Relaxed crystal structures

Mg2Pt3Ge (R-3m), relaxed in r2SCAN:
{"group": "R-3m", "cell": {"a": 5.458, "c": 11.566}, "sites": [["Mg", "6c", 0, 0, 0.3737], ["Pt", "9d", 0.5, 0, 0.5], ["Ge", "3a", 0, 0, 0]]}

Rh3Zn2Ge (P-3m1), relaxed in r2SCAN:
{"group": "P-3m1", "cell": {"a": 4.229, "c": 5.181}, "sites": [["Ge", "1a", 0, 0, 0], ["Rh", "1b", 0, 0, 0.5], ["Zn", "2d", "1/3", "2/3", 0.3527], ["Rh", "2d", "1/3", "2/3", 0.8487]]}

Rh3Cd2Ge (P-3m1), relaxed in r2SCAN:
{"group": "P-3m1", "cell": {"a": 4.411, "c": 5.467}, "sites": [["Ge", "1a", 0, 0, 0], ["Rh", "1b", 0, 0, 0.5], ["Cd", "2d", "1/3", "2/3", 0.3517], ["Rh", "2d", "1/3", "2/3", 0.8609]]}

Rh3Cd2Ge (Cmmm), relaxed in r2SCAN:
{"group": "Cmmm", "cell": {"a": 13.441, "b": 4.512, "c": 3.054}, "sites": [["Ge", "2a", 0, 0, 0], ["Cd", "4g", 0.3232, 0, 0], ["Rh", "2c", 0.5, 0, 0.5], ["Rh", "4h", 0.1434, 0, 0.5]]}

Rh3Zn2Ge (Cmmm), relaxed in r2SCAN:
{"group": "Cmmm", "cell": {"a": 12.702, "b": 4.253, "c": 2.982}, "sites": [["Ge", "2a", 0, 0, 0], ["Zn", "4g", 0.3262, 0, 0], ["Rh", "2c", 0.5, 0, 0.5], ["Rh", "4h", 0.1579, 0, 0.5]]}

Rh3Zn2Ge (Cmcm), relaxed in r2SCAN:
{"group": "Cmcm", "cell": {"a": 4.216, "b": 12.709, "c": 5.991}, "sites": [["Ge", "4c", 0, 0.1661, 0.25], ["Zn", "4c", 0, 0.494, 0.25], ["Zn", "4c", 0, 0.8392, 0.25], ["Rh", "4a", 0, 0, 0], ["Rh", "8f", 0, 0.3296, 0.993]]}

Rh3Zn2Ge (P4/nmm), relaxed in r2SCAN:
{"group": "P4/nmm", "origin": 2, "cell": {"a": 4.229, "c": 8.972}, "sites": [["Ge", "2c", 0.25, 0.25, 0.3298], ["Zn", "2c", 0.25, 0.25, 0.6699], ["Zn", "2c", 0.25, 0.25, 0.9953], ["Rh", "2b", 0.75, 0.25, 0.5], ["Rh", "4f", 0.75, 0.25, 0.172]]}
